Relaxed point defects in Bi4Au2O9 (P-421c)

Each is one defect in a periodic cell, named by the atoms that it adds and removes. Nearby atoms may have rearranged, and its site needn't be the most stable one. Unless it was free, the lattice is the bulk crystal's, which may come from another functional.

O in place of one Au atom (Au7Bi16O37, charge -1), loosely relaxed in r2SCAN:
60
Lattice="0 8.7037 -6.1146 8.7037 0 -6.1146 -8.7037 0 -6.1146" pbc="T T T"
O -0.924 6.132 -15.739
O 2.547 7.785 -14.816
Bi 3.074 5.787 -13.982
Bi -1.317 7.284 -13.463
O -0.726 2.495 -12.841
O -1.817 5.242 -12.775
O 1.795 3.477 -12.667
Au -0.009 4.36 -12.695
O 0.72 6.226 -12.741
O -5.249 6.482 -11.687
O 3.438 6.924 -11.726
Au 4.387 8.702 -11.744
O -2.365 7.851 -11.581
O 6.236 7.919 -11.612
Bi -1.384 1.306 -10.917
Bi -7.074 7.226 -10.907
Bi 1.448 7.372 -10.874
Bi -3.012 5.905 -10.611
Bi 2.89 3.151 -10.404
Bi 5.784 5.697 -10.414
O -1.853 3.47 -9.831
O 6.815 3.601 -9.759
O 1.769 5.157 -9.751
O 0.895 2.565 -9.664
Au -0.061 4.345 -9.657
O -6.916 5.151 -9.71
O -0.967 6.13 -9.603
O -4.399 4.387 -9.184
O 4.352 4.386 -9.087
Au -4.337 0.01 -8.663
Au 4.32 0.028 -8.735
O -2.546 0.899 -8.713
O -5.063 1.869 -8.664
O 3.588 1.883 -8.568
O -3.645 6.889 -8.644
O 2.554 7.842 -8.595
O 5.115 6.868 -8.493
Bi -3.036 2.964 -8.006
Bi 5.677 2.924 -7.877
Bi 3.038 5.836 -7.77
Bi 1.287 1.41 -7.378
Bi -7.358 1.47 -7.42
Bi -1.253 7.239 -7.365
O -0.842 2.445 -6.757
O 0.671 6.14 -6.653
O 1.702 3.398 -6.569
Au -0.091 4.293 -6.584
O -1.859 5.25 -6.566
O -8.562 0.007 -6.149
O 0.056 0.062 -6.021
O -4.563 0.576 -5.805
O -3.735 1.814 -5.673
O 5.318 1.77 -5.635
O 2.556 0.795 -5.524
O -5.964 0.895 -5.517
Bi -1.617 1.159 -4.884
Bi 2.913 3.05 -4.377
O 0.934 2.572 -3.497
Au -0.035 4.339 -3.511
O -2.588 0.919 -2.627

O in place of one Au atom (Au7Bi16O37, charge -3), loosely relaxed in r2SCAN:
60
Lattice="0 8.7037 -6.1146 8.7037 0 -6.1146 -8.7037 0 -6.1146" pbc="T T T"
O -1.068 6.126 -15.608
O 2.581 7.796 -15.076
Bi 3.015 5.821 -13.997
Bi -1.479 7.275 -13.516
O -0.731 2.54 -12.764
O 1.823 3.562 -12.797
O 0.693 6.272 -12.788
Au -0.004 4.396 -12.699
O -1.844 5.225 -12.688
O -0.162 8.687 -12.209
O -4.26 8.322 -11.756
O -4.964 5.522 -11.673
O 3.381 6.964 -11.739
O -2.878 7.817 -11.576
O 6.15 7.878 -11.583
Bi -6.303 7.415 -11.233
Bi -1.342 1.297 -10.922
Bi 1.289 7.386 -10.899
Bi 2.968 2.861 -10.639
Bi -2.962 5.623 -10.497
Bi 5.735 5.673 -10.476
O 1.855 5.24 -9.917
O -1.771 3.535 -9.802
O -0.724 6.265 -9.798
O 0.904 2.574 -9.661
O 6.906 3.522 -9.688
Au 0.052 4.396 -9.714
O -6.896 5.208 -9.735
O 4.405 4.343 -9.104
O -4.393 4.362 -9.028
Au 4.361 0.02 -8.745
Au -4.397 0.013 -8.583
O -2.537 0.797 -8.614
O 3.619 1.862 -8.642
O 4.99 6.838 -8.587
O -3.672 6.853 -8.624
O -5.053 1.889 -8.521
O 2.482 7.921 -8.356
Bi 3.012 5.672 -7.954
Bi -3.062 2.871 -7.867
Bi 5.649 2.937 -7.797
Bi -7.343 1.431 -7.402
Bi 1.23 1.431 -7.364
Bi -1.229 7.272 -7.344
O 0.701 6.213 -6.77
O 1.8 3.471 -6.691
O -0.686 2.494 -6.624
Au 0.002 4.371 -6.604
O -1.784 5.265 -6.509
Au 4.33 0.024 -5.623
O 2.505 0.868 -5.591
O 5.334 1.772 -5.625
O -3.485 2.427 -5.581
O -6.325 0.99 -5.535
Bi -1.746 1.498 -4.809
Bi 2.932 3.293 -4.468
O 0.968 2.683 -3.637
Au -0.012 4.404 -3.497
O -2.564 0.94 -2.529
O -0.05 0.017 -0.078

O in place of one Au atom (Au7Bi16O37, charge -2, atomic moments summing to 0.9 μB), loosely relaxed in r2SCAN:
60
Lattice="0 8.7037 -6.1146 8.7037 0 -6.1146 -8.7037 0 -6.1146" pbc="T T T"
O -1.06 6.124 -15.601
O 2.592 7.781 -15.094
Bi 3.009 5.811 -14.016
Bi -1.472 7.265 -13.514
O -0.734 2.532 -12.761
O 1.815 3.551 -12.796
O 0.701 6.261 -12.801
Au -0.007 4.387 -12.689
O -1.845 5.22 -12.652
O -0.152 8.689 -12.221
O 3.358 6.973 -11.764
O -4.883 5.505 -11.705
O -4.233 8.297 -11.735
O -2.876 7.763 -11.556
O 6.149 7.887 -11.59
Bi -6.3 7.431 -11.238
Bi -1.349 1.297 -10.922
Bi 1.302 7.416 -10.938
Bi 2.968 2.866 -10.623
Bi -2.964 5.618 -10.498
Bi 5.744 5.676 -10.473
O -1.8 3.594 -9.86
O 1.833 5.249 -9.858
O -6.884 5.189 -9.751
O -0.811 6.233 -9.832
O 6.905 3.527 -9.686
Au 0.026 4.409 -9.713
O 0.893 2.599 -9.64
O 4.388 4.349 -9.098
O -4.368 4.367 -9.064
Au 4.371 0.013 -8.763
O -3.652 6.847 -8.652
Au -4.395 0.019 -8.582
O -2.537 0.809 -8.602
O 3.62 1.849 -8.646
O 4.99 6.847 -8.594
O -5.059 1.896 -8.506
O 2.487 7.923 -8.361
Bi 3.018 5.684 -7.954
Bi -3.067 2.868 -7.847
Bi 5.639 2.932 -7.788
Bi -7.349 1.429 -7.395
Bi 1.225 1.451 -7.376
Bi -1.228 7.285 -7.327
O 0.713 6.223 -6.787
O 1.81 3.48 -6.683
O -0.683 2.511 -6.622
Au 0.013 4.385 -6.6
O -1.77 5.283 -6.494
O 8.658 0.014 -6.155
Au 4.324 0.022 -5.632
O 2.493 0.849 -5.578
O 5.323 1.768 -5.622
O -3.49 2.434 -5.589
O -6.321 0.982 -5.521
Bi -1.734 1.533 -4.799
Bi 2.925 3.234 -4.451
O 0.953 2.664 -3.622
Au -0.007 4.4 -3.493
O -2.563 0.945 -2.533

Bi in place of one O atom (Au8Bi17O35, charge +1), loosely relaxed in r2SCAN:
60
Lattice="0 8.7037 -6.1146 8.7037 0 -6.1146 -8.7037 0 -6.1146" pbc="T T T"
O -0.864 6.221 -15.652
O 2.513 7.768 -14.85
Au -4.358 8.683 -14.818
O -3.552 6.874 -14.517
Bi 3.048 5.767 -14.071
Bi -1.263 7.277 -13.509
O -0.857 2.507 -12.911
O -1.796 5.279 -12.781
O 0.777 6.16 -12.828
O 1.748 3.396 -12.653
Au -0.025 4.325 -12.742
O 0.12 8.661 -12.083
O -5.287 6.651 -11.782
O 3.552 6.882 -11.795
O 6.229 8.002 -11.675
O -2.374 7.96 -11.446
Bi -1.4 1.286 -11.007
Bi -7.16 7.346 -10.97
Bi 1.579 7.187 -10.932
Bi -3.004 5.824 -10.623
Bi 2.781 3.05 -10.415
Bi 5.737 5.816 -10.318
O -1.937 3.567 -9.994
O 1.754 5.036 -9.783
O -6.887 5.093 -9.788
O 0.78 2.515 -9.675
Au -0.108 4.324 -9.716
O -0.977 6.128 -9.702
O 6.791 3.775 -9.577
O -4.42 4.388 -9.361
O 4.317 4.353 -9.243
O -2.586 0.886 -8.854
O -5.122 1.83 -8.792
Au 4.261 0.043 -8.698
O -3.646 6.904 -8.673
O 5.998 1.048 -8.626
O 2.554 7.762 -8.608
O 3.418 1.853 -8.477
Bi -3.148 2.963 -8.297
Bi 5.581 2.99 -7.704
Bi 2.97 5.785 -7.733
Bi -7.315 1.368 -7.375
Bi 1.282 1.375 -7.446
Bi -1.328 7.22 -7.397
O -0.937 2.532 -6.815
O 0.725 6.157 -6.765
O 1.687 3.388 -6.694
Au -0.085 4.331 -6.657
O -1.847 5.271 -6.524
O 0.048 8.691 -6.206
Au 4.371 0.023 -5.668
Au -4.184 0.142 -5.598
O -6.121 0.751 -5.576
O 2.528 0.78 -5.568
O 5.224 1.826 -5.612
Bi -2.557 2.474 -5.257
Bi 2.797 2.99 -4.523
Bi -0.799 0.552 -4.085
O 0.778 2.535 -3.674
Au -0.028 4.397 -3.516

Bi in place of one O atom (Au8Bi17O35, charge +3), relaxed in r2SCAN:
60
Lattice="0 8.7037 -6.1146 8.7037 0 -6.1146 -8.7037 0 -6.1146" pbc="T T T"
O -0.954 6.06 -15.516
O 2.527 7.799 -14.868
Au -4.384 8.697 -14.72
O -3.644 6.902 -14.234
Bi 3.063 5.784 -14.036
Bi -1.235 7.321 -13.421
O -0.888 2.542 -12.964
Au -0.032 4.341 -12.706
O -1.777 5.328 -12.68
O 0.803 6.14 -12.713
O 1.731 3.386 -12.617
O 0.285 8.607 -12.142
O 3.519 7 -11.854
O 6.246 8.132 -11.842
O -5.423 6.609 -11.681
O -2.335 8.245 -11.526
Bi -1.344 1.302 -11.108
Bi 1.569 7.153 -10.887
Bi -7.223 7.313 -10.835
Bi -3.003 5.896 -10.61
Bi 2.583 3.001 -10.509
Bi 5.718 6.32 -10.197
O -1.951 3.649 -10.1
O 4.708 4.429 -9.837
O 0.652 2.53 -9.686
Au -0.138 4.384 -9.689
O 1.745 5.059 -9.704
O -6.996 5.25 -9.719
O -0.955 6.217 -9.731
O -4.371 4.435 -9.328
O -2.584 0.796 -8.994
O -5.044 1.868 -8.903
Au 4.323 0.018 -8.701
O -3.631 6.881 -8.611
O 3.503 1.857 -8.524
Bi -3.113 2.895 -8.442
O 2.492 7.848 -8.316
Bi 5.728 2.875 -7.77
Bi 2.891 5.827 -7.563
Bi 1.471 1.318 -7.512
Bi -7.247 1.309 -7.427
Bi -1.327 7.18 -7.417
O 1.643 3.367 -6.715
O 0.673 5.992 -6.728
Au -0.14 4.183 -6.44
O 0.026 8.664 -6.414
O -1.038 2.361 -6.15
O -1.952 5.079 -6.127
Au 4.382 0.128 -5.721
O 5.273 1.913 -5.683
Au -4.191 0.345 -5.552
O 2.597 0.962 -5.593
O -6.174 0.859 -5.507
Bi -3.02 3.27 -5.292
Bi 2.888 3.062 -4.639
Bi -0.787 0.946 -4.436
O 0.976 2.561 -3.72
O -1.67 3.109 -3.586
Au -0.021 4.293 -3.499
O -2.583 0.864 -2.435

Bi in place of one O atom (Au8Bi17O35, charge +5), loosely relaxed in r2SCAN:
60
Lattice="0 8.7037 -6.1146 8.7037 0 -6.1146 -8.7037 0 -6.1146" pbc="T T T"
O -0.848 6.33 -15.811
O 2.569 7.852 -14.839
Au -4.366 8.685 -14.756
O -3.571 6.852 -14.526
Bi 3.083 5.861 -13.969
Bi -1.416 7.281 -13.549
O -1.099 2.537 -12.876
Au -0.081 4.25 -12.69
O -1.809 5.242 -12.722
O 0.896 5.949 -12.744
O 1.646 3.251 -12.6
O 0.38 8.4 -12.326
O 3.48 6.941 -11.769
O -5.359 6.667 -11.722
O 6.117 7.964 -11.7
O -2.265 8.16 -11.576
O 4.271 3.771 -11.089
Bi -1.464 1.223 -10.966
Bi 1.519 6.901 -10.898
Bi -7.261 7.256 -10.797
Bi 2.454 2.855 -10.643
Bi -2.969 5.856 -10.45
Bi 5.793 5.966 -10.537
O -1.999 3.581 -9.872
O 0.575 2.366 -9.755
O 1.783 4.807 -9.822
O -6.935 5.196 -9.727
Au -0.149 4.225 -9.633
O -0.925 6.061 -9.553
O 6.682 3.934 -9.476
O -4.315 4.471 -9.166
O 5.927 1.357 -8.872
Au 4.28 0.183 -8.795
O -2.587 0.856 -8.847
O 3.339 1.977 -8.837
O -5.092 1.86 -8.693
O -3.562 7.085 -8.59
O 2.5 7.845 -8.361
Bi -3.163 2.931 -8.138
Bi -7.28 1.18 -7.459
Bi 1.433 1.402 -7.451
Bi 5.667 3.115 -7.49
Bi 2.933 5.86 -7.538
Bi -1.293 7.166 -7.41
O 0.767 6.072 -6.747
O 1.822 3.465 -6.625
Au 0.008 4.247 -6.462
O -1.782 5.239 -6.397
O -0.613 2.303 -6.267
O 0.066 8.677 -6.17
O 5.194 1.842 -5.654
Au -4.181 0.125 -5.625
Au 4.275 0.08 -5.646
O -6.052 0.938 -5.581
O 2.508 1.006 -5.49
Bi -2.83 2.413 -4.797
Bi -0.347 0.836 -4.61
Bi 2.851 3.098 -4.458
O 0.839 2.647 -3.592
Au -0.074 4.477 -3.477

Bi in place of one O atom (Au8Bi17O35, charge -1), loosely relaxed in r2SCAN:
60
Lattice="0 8.7037 -6.1146 8.7037 0 -6.1146 -8.7037 0 -6.1146" pbc="T T T"
O -0.917 6.254 -15.728
O 2.55 7.769 -14.853
Bi 3.059 5.784 -14.016
Bi -1.308 7.307 -13.558
O -0.742 2.504 -12.926
O -1.786 5.29 -12.805
O 0.788 6.192 -12.802
Au 0.007 4.356 -12.746
O 1.791 3.438 -12.633
O 0.075 8.64 -12.229
O -5.329 6.714 -11.724
O 3.453 6.905 -11.695
O 6.181 7.954 -11.691
O -2.457 7.962 -11.57
Bi -1.42 1.315 -11.057
Bi 1.473 7.308 -10.87
Bi -7.227 7.364 -10.925
Bi -2.997 5.803 -10.67
Bi 5.75 5.765 -10.381
Bi 2.738 3.11 -10.296
O -1.916 3.62 -10.26
O -1 6.184 -9.784
O 6.804 3.729 -9.678
Au -0.139 4.375 -9.743
O -6.834 5.135 -9.733
O 1.711 5.153 -9.668
O 0.683 2.537 -9.572
O -4.355 4.407 -9.242
O 4.246 4.433 -9.127
O -2.477 0.831 -8.801
Au -4.302 0.017 -8.687
Au 4.333 0.011 -8.661
O -4.969 1.912 -8.69
O -3.608 6.866 -8.628
O 2.57 7.864 -8.631
O 6.142 0.881 -8.501
O 3.569 1.862 -8.477
O 5.142 6.877 -8.463
Bi -2.935 2.979 -8.29
Bi 5.604 2.951 -7.839
Bi 2.97 5.84 -7.757
Bi -7.348 1.408 -7.367
Bi 1.291 1.461 -7.358
Bi -1.351 7.227 -7.432
O 0.732 6.245 -6.77
O 1.903 3.533 -6.68
Au 0.07 4.363 -6.57
O -0.513 2.471 -6.469
O -1.763 5.225 -6.51
Au 4.328 0.02 -5.624
Au -4.332 0.051 -5.591
O 5.213 1.817 -5.643
O -6.232 0.741 -5.489
O 2.485 0.802 -5.444
Bi -3.217 2.466 -5.345
Bi -0.937 0.922 -4.403
Bi 2.876 3.061 -4.415
O 0.845 2.594 -3.607
Au -0.024 4.437 -3.513
O 0 0.015 -0.126

Bi in place of one O atom (Au8Bi17O35, charge -3), loosely relaxed in r2SCAN:
60
Lattice="0 8.7037 -6.1146 8.7037 0 -6.1146 -8.7037 0 -6.1146" pbc="T T T"
O -0.907 6.769 -15.899
Au 4.437 8.559 -14.753
O 2.648 7.553 -14.679
Bi 3.018 5.56 -13.894
Bi -1.302 7.233 -13.43
O -0.718 2.344 -12.971
O 1.784 3.491 -13.021
Au -0.075 4.289 -12.807
O 0.672 6.193 -12.787
O -1.914 5.166 -12.711
Au -4.415 8.531 -11.876
O -5.186 6.646 -11.761
O 3.484 6.963 -11.654
O 6.242 8.064 -11.656
O 0.436 0.12 -11.628
O -2.204 7.817 -11.473
Bi -1.446 1.416 -10.937
Bi 3.14 3.788 -10.894
Bi 1.467 7.534 -10.915
Bi -7.56 6.812 -10.684
Bi 2.245 0.965 -10.508
Bi -2.918 5.714 -10.483
Bi 5.958 5.88 -10.485
O 1.147 2.921 -10.106
O 6.526 3.54 -9.99
O 1.832 5.382 -9.963
O -1.813 3.657 -9.775
Au 0.025 4.513 -9.709
O -7.001 4.717 -9.576
O -0.926 6.282 -9.507
O -4.402 4.404 -9.233
O 4.2 4.35 -9.04
Au -4.325 0.037 -8.707
O -2.502 0.976 -8.74
O 2.508 7.892 -8.695
O 3.672 1.723 -8.547
O -5.052 1.916 -8.511
O 5.031 6.834 -8.545
O -3.389 6.761 -8.437
Bi 5.596 2.874 -8.003
Bi -2.99 2.918 -7.85
Bi 3.025 5.898 -7.812
Bi -7.316 1.403 -7.599
Bi -1.357 7.287 -7.543
Bi 1.301 1.502 -7.409
O -0.814 2.515 -6.833
O 0.673 6.239 -6.663
Au -0.079 4.367 -6.591
O -1.865 5.354 -6.604
O 1.734 3.444 -6.507
O 0.055 0.105 -6.279
O -3.451 1.651 -5.816
Au 4.381 0.066 -5.683
O 2.527 0.77 -5.706
O 5.254 1.882 -5.672
Bi -1.513 1.238 -4.866
Bi 2.858 2.951 -4.302
O 1.12 1.798 -3.568
Au -0.242 4.044 -3.571
O -2.475 0.806 -2.635

Bi in place of one O atom (Au8Bi17O35, charge +2, atomic moments summing to 0.9 μB), loosely relaxed in r2SCAN:
60
Lattice="0 8.7037 -6.1146 8.7037 0 -6.1146 -8.7037 0 -6.1146" pbc="T T T"
O -0.952 6.071 -15.537
O 2.536 7.767 -14.902
Au -4.344 8.702 -14.71
O -3.587 6.918 -14.189
Bi 3.085 5.776 -14.042
Bi -1.24 7.348 -13.429
O -0.922 2.58 -12.964
Au -0.022 4.354 -12.711
O -1.756 5.356 -12.694
O 0.841 6.138 -12.715
O 1.727 3.373 -12.613
O 0.279 8.591 -12.092
O 3.525 7.008 -11.857
O 6.26 8.137 -11.835
O -5.423 6.544 -11.649
O -2.361 8.167 -11.523
Bi -1.341 1.306 -11.119
Bi 1.568 7.156 -10.89
Bi -7.222 7.291 -10.834
Bi -2.995 5.905 -10.629
Bi 2.591 3.009 -10.518
Bi 5.7 6.318 -10.188
O -1.951 3.643 -10.099
O 4.681 4.444 -9.811
O 0.662 2.525 -9.679
Au -0.137 4.375 -9.692
O 1.746 5.04 -9.734
O -6.994 5.248 -9.717
O -0.942 6.215 -9.742
O -4.37 4.433 -9.313
O -2.546 0.8 -8.993
O -5.019 1.863 -8.919
Au 4.315 0.016 -8.709
O -3.611 6.887 -8.629
O 6.09 0.89 -8.519
O 3.464 1.834 -8.523
Bi -3.106 2.901 -8.437
O 2.526 7.879 -8.293
Bi 5.718 2.903 -7.761
Bi 1.475 1.351 -7.511
Bi 2.856 5.833 -7.548
Bi -7.231 1.286 -7.446
Bi -1.304 7.156 -7.409
O 1.732 3.355 -6.755
O 0.73 6.098 -6.771
Au -0.139 4.183 -6.466
O -1.13 2.283 -6.075
O -2.058 5.072 -6.101
Au 4.392 0.129 -5.722
O 5.275 1.916 -5.678
Au -4.216 0.294 -5.558
O 2.605 0.956 -5.586
O -6.194 0.834 -5.523
Bi -3.022 3.276 -5.281
Bi 2.88 3.063 -4.658
Bi -0.819 0.928 -4.417
O 0.96 2.562 -3.75
O -1.687 3.162 -3.552
Au -0.025 4.3 -3.511
O -0.014 0.013 -0.349

Bi in place of one O atom (Au8Bi17O35, charge +4, atomic moments summing to 0.9 μB), loosely relaxed in r2SCAN:
60
Lattice="0 8.7037 -6.1146 8.7037 0 -6.1146 -8.7037 0 -6.1146" pbc="T T T"
O -0.837 6.337 -15.797
O 2.596 7.858 -14.826
Au -4.383 8.659 -14.773
Bi 3.062 5.856 -13.962
Bi -1.425 7.265 -13.555
O -1.115 2.523 -12.865
O 1.625 3.219 -12.684
Au -0.091 4.232 -12.698
O -1.816 5.243 -12.688
O 0.897 5.932 -12.727
O 0.341 8.404 -12.429
O -5.32 6.643 -11.736
O 3.47 6.931 -11.72
O 6.092 7.982 -11.735
O -2.282 8.157 -11.575
O 4.405 3.889 -11.067
Bi -1.471 1.242 -10.957
Bi 1.497 6.907 -10.869
Bi -7.218 7.294 -10.842
Bi 2.493 2.875 -10.645
Bi 5.782 5.941 -10.557
Bi -2.982 5.859 -10.464
O -2.011 3.568 -9.866
O 0.535 2.378 -9.667
O 1.744 4.908 -9.74
O -6.914 5.206 -9.719
Au -0.169 4.247 -9.613
O -0.93 6.093 -9.587
O 6.704 3.938 -9.467
O -4.326 4.458 -9.148
Au 4.322 0.17 -8.754
O -2.601 0.839 -8.831
O 5.974 1.339 -8.847
O -5.1 1.84 -8.693
O 3.426 1.967 -8.721
O -3.537 7.055 -8.592
O 5.091 6.817 -8.438
O 2.492 7.798 -8.42
Bi -3.171 2.919 -8.128
Bi 2.945 5.823 -7.574
Bi -7.306 1.165 -7.472
Bi 1.453 1.42 -7.493
Bi 5.639 3.089 -7.5
Bi -1.305 7.186 -7.42
O 0.789 6.099 -6.743
O 1.842 3.482 -6.633
Au 0.028 4.271 -6.474
O -1.76 5.255 -6.412
O -0.602 2.333 -6.302
O 0.037 8.683 -6.148
Au -4.194 0.131 -5.631
Au 4.244 0.081 -5.632
O -6.098 0.82 -5.623
O 5.154 1.854 -5.639
O 2.459 0.995 -5.453
Bi -2.823 2.411 -4.782
Bi -0.306 0.832 -4.667
Bi 2.852 3.092 -4.45
O 0.839 2.661 -3.605
Au -0.058 4.495 -3.468

Bi in place of one Au atom (Au7Bi17O36, charge +2), relaxed in r2SCAN:
60
Lattice="0 8.7037 -6.1146 8.7037 0 -6.1146 -8.7037 0 -6.1146" pbc="T T T"
O -0.011 8.695 -18.315
O -0.844 6.178 -15.785
O 2.573 7.78 -14.856
Au 4.353 8.702 -14.879
Bi 3.053 5.795 -14.008
Bi -1.222 7.245 -13.537
O -0.767 2.505 -12.818
O 0.77 6.202 -12.822
O 1.774 3.424 -12.714
Au 0.001 4.353 -12.699
O -1.771 5.286 -12.707
O 3.448 6.915 -11.754
O -5.292 6.864 -11.745
O -2.468 7.917 -11.598
O 6.197 7.954 -11.628
Bi -1.449 1.308 -10.936
Bi -7.399 7.294 -10.91
Bi 1.449 7.396 -10.935
Bi 2.89 3.103 -10.477
Bi -2.893 5.6 -10.478
Bi 5.808 5.699 -10.462
O -1.845 3.59 -9.768
O 6.846 3.622 -9.771
O -6.85 5.087 -9.77
O 1.837 5.113 -9.759
O 0.929 2.575 -9.617
Au -0.003 4.351 -9.631
O -0.935 6.127 -9.619
O -4.351 4.33 -9.185
O 4.346 4.373 -9.184
O -2.576 0.922 -8.665
O 2.575 7.779 -8.672
Au -4.352 0 -8.642
O 3.602 1.846 -8.622
O -3.596 6.857 -8.619
O -5.118 1.846 -8.533
O 5.122 6.861 -8.53
Bi 5.647 2.909 -7.896
Bi -3.019 2.975 -7.905
Bi 3.015 5.729 -7.902
Bi -7.485 1.462 -7.421
Bi 1.336 1.453 -7.427
Bi -1.341 7.249 -7.428
O -0.73 2.498 -6.71
O 0.732 6.203 -6.705
O 1.802 3.447 -6.589
Au 0 4.351 -6.589
O -1.801 5.257 -6.58
O 0.01 0.012 -6.08
Bi -4.354 0.003 -5.782
Au 4.35 0.002 -5.617
O -3.419 1.847 -5.629
O 5.254 1.792 -5.639
O -6.238 0.797 -5.477
O 2.504 0.753 -5.504
Bi -1.31 1.41 -4.799
Bi 2.894 3.004 -4.35
O 0.843 2.527 -3.554
Au -0.001 4.352 -3.525
O -2.571 0.922 -2.621

Bi in place of one Au atom (Au7Bi17O36, charge +1, atomic moments summing to 0.9 μB), relaxed in r2SCAN:
60
Lattice="0 8.7037 -6.1146 8.7037 0 -6.1146 -8.7037 0 -6.1146" pbc="T T T"
O -0.901 6.145 -15.754
O 2.566 7.788 -14.845
Bi 3.053 5.797 -13.998
Bi -1.235 7.246 -13.496
O -0.74 2.497 -12.807
O 0.743 6.207 -12.811
O 1.788 3.447 -12.702
Au 0 4.353 -12.693
O -1.787 5.26 -12.696
O 3.422 6.93 -11.757
O -5.333 6.823 -11.681
O 6.19 7.933 -11.63
O -2.44 7.889 -11.539
Bi -1.437 1.291 -10.928
Bi -7.339 7.323 -10.887
Bi 1.435 7.412 -10.926
Bi 2.898 3.051 -10.483
Bi -2.903 5.653 -10.485
Bi 5.794 5.661 -10.454
O -1.84 3.578 -9.782
O 6.861 3.587 -9.755
O -6.864 5.119 -9.752
O 1.834 5.126 -9.774
O 0.925 2.575 -9.636
Au -0.003 4.351 -9.64
O -0.931 6.128 -9.638
O 4.352 4.355 -9.15
O -4.355 4.349 -9.149
Au -4.351 0 -8.764
Au 4.352 0 -8.745
O -2.562 0.911 -8.717
O 2.563 7.79 -8.724
O 3.614 1.85 -8.611
O -5.088 1.856 -8.593
O -3.611 6.855 -8.61
O 5.094 6.851 -8.589
Bi 5.646 2.908 -7.887
Bi -2.992 2.972 -7.917
Bi 2.988 5.733 -7.911
Bi -7.472 1.458 -7.379
Bi 1.33 1.457 -7.41
Bi -1.334 7.246 -7.413
O -0.718 2.494 -6.702
O 0.723 6.209 -6.705
O 1.809 3.47 -6.601
Au 0.001 4.352 -6.589
O -1.807 5.236 -6.593
O 0.024 0.019 -6.127
O -0.027 8.686 -6.129
Bi -4.355 0.003 -5.956
Au 4.35 0.003 -5.63
O 5.279 1.779 -5.643
O -3.374 1.885 -5.565
O 2.509 0.775 -5.505
O -6.27 0.821 -5.417
Bi -1.368 1.379 -4.773
Bi 2.909 3.043 -4.34
O 0.901 2.558 -3.523
Au -0.001 4.352 -3.511
O -2.566 0.913 -2.608

Au in place of one O atom (Au9Bi16O35, charge +1), loosely relaxed in r2SCAN:
60
Lattice="0 8.7037 -6.1146 8.7037 0 -6.1146 -8.7037 0 -6.1146" pbc="T T T"
O -0.932 6.118 -15.731
O 2.564 7.761 -14.88
Au 4.349 8.699 -14.813
Bi 3 5.777 -14.029
Bi -1.332 7.24 -13.584
O -0.786 2.487 -12.862
O 0.8 6.148 -12.837
Au -0.01 4.33 -12.724
O -1.785 5.278 -12.739
O 1.765 3.409 -12.647
O 0.111 8.595 -12.251
O -5.249 6.89 -11.791
O 3.487 6.887 -11.78
O 6.209 7.96 -11.651
O -2.463 7.996 -11.646
Bi -1.447 1.3 -10.968
Bi -7.231 7.357 -10.962
Bi 1.512 7.258 -10.925
Bi -2.954 5.794 -10.558
Bi 2.779 3.08 -10.395
Bi 5.737 5.733 -10.445
O -1.908 3.607 -9.855
O 6.738 3.626 -9.808
O -6.91 5.041 -9.764
O 1.772 5.103 -9.723
O -0.955 6.174 -9.685
O 0.796 2.566 -9.592
Au -0.083 4.369 -9.645
O -4.373 4.368 -9.252
O 4.282 4.382 -9.183
O -2.578 0.941 -8.792
Au -4.349 0.01 -8.709
O -5.1 1.867 -8.655
O 2.573 7.774 -8.684
O -3.587 6.859 -8.614
O 3.57 1.845 -8.534
O 5.152 6.885 -8.529
Bi -3.108 2.976 -8.092
Bi 5.631 2.892 -7.829
Bi 3.02 5.794 -7.807
Bi -7.389 1.394 -7.354
Bi 1.378 1.413 -7.438
Bi -1.33 7.212 -7.416
O 0.748 6.156 -6.757
O 1.838 3.445 -6.655
Au 0.019 4.301 -6.575
O -1.783 5.214 -6.554
O -0.626 2.394 -6.543
O 0.029 8.683 -6.142
Au 4.356 0.003 -5.651
Au -4.322 0.099 -5.639
O 5.232 1.807 -5.643
O -6.212 0.769 -5.498
O 2.513 0.765 -5.515
Au -3.295 2.417 -5.186
Bi -0.965 1.084 -4.719
Bi 2.872 3 -4.433
O 0.81 2.487 -3.691
Au -0.07 4.314 -3.582
O -2.568 0.902 -2.47

Au in place of one O atom (Au9Bi16O35, charge +3), loosely relaxed in r2SCAN:
60
Lattice="0 8.7037 -6.1146 8.7037 0 -6.1146 -8.7037 0 -6.1146" pbc="T T T"
O -0.873 6.152 -15.754
O 2.549 7.727 -14.804
Au -4.261 8.672 -14.824
Bi 3.002 5.746 -13.917
Bi -1.291 7.251 -13.523
O 0.828 6.166 -12.859
O 1.83 3.455 -12.763
Au 0.007 4.344 -12.683
O -1.764 5.275 -12.664
O -0.975 2.61 -12.598
O -0.005 8.668 -12.181
O 3.436 6.892 -11.816
O 6.206 7.797 -11.686
Au -4.369 8.693 -11.748
Au 4.384 8.656 -11.742
O -5.237 6.872 -11.577
O -2.523 7.944 -11.604
Bi 1.455 7.398 -10.956
Bi -7.207 7.249 -10.757
Bi -1.497 1.405 -10.718
Bi 2.878 3.032 -10.453
Bi -3.022 5.742 -10.505
Bi 5.804 5.707 -10.439
O -1.814 3.407 -9.765
O -6.871 5.251 -9.812
O 1.784 5.123 -9.705
O 0.888 2.552 -9.638
O 6.886 3.619 -9.581
Au -0.037 4.311 -9.608
O -1.037 6.057 -9.528
O -4.331 4.369 -9.188
O 4.276 4.389 -9.153
O 5.912 1.164 -8.856
Au 4.278 0.052 -8.696
O -2.481 0.903 -8.681
O 2.619 7.852 -8.685
O -5.054 1.815 -8.636
O 3.434 1.85 -8.557
O 5.161 6.832 -8.563
O -3.502 6.956 -8.594
Bi 2.943 5.807 -7.877
Bi -2.989 2.954 -7.844
Bi 5.547 3.128 -7.832
Bi -6.96 1.504 -7.592
Bi -1.454 7.007 -7.497
Bi 1.332 1.434 -7.418
O -0.76 2.473 -6.737
O -1.874 5.076 -6.675
O 1.79 3.449 -6.572
Au -0.014 4.311 -6.559
O 0.676 6.206 -6.615
O -3.455 1.763 -5.75
O -6.209 0.785 -5.613
O 2.55 0.774 -5.493
O 5.25 1.75 -5.44
Bi -1.463 1.291 -4.897
Bi 3.012 3.035 -4.489
O 1.098 2.645 -3.467
Au 0.039 4.377 -3.48
Au -0.841 0.885 -1.774
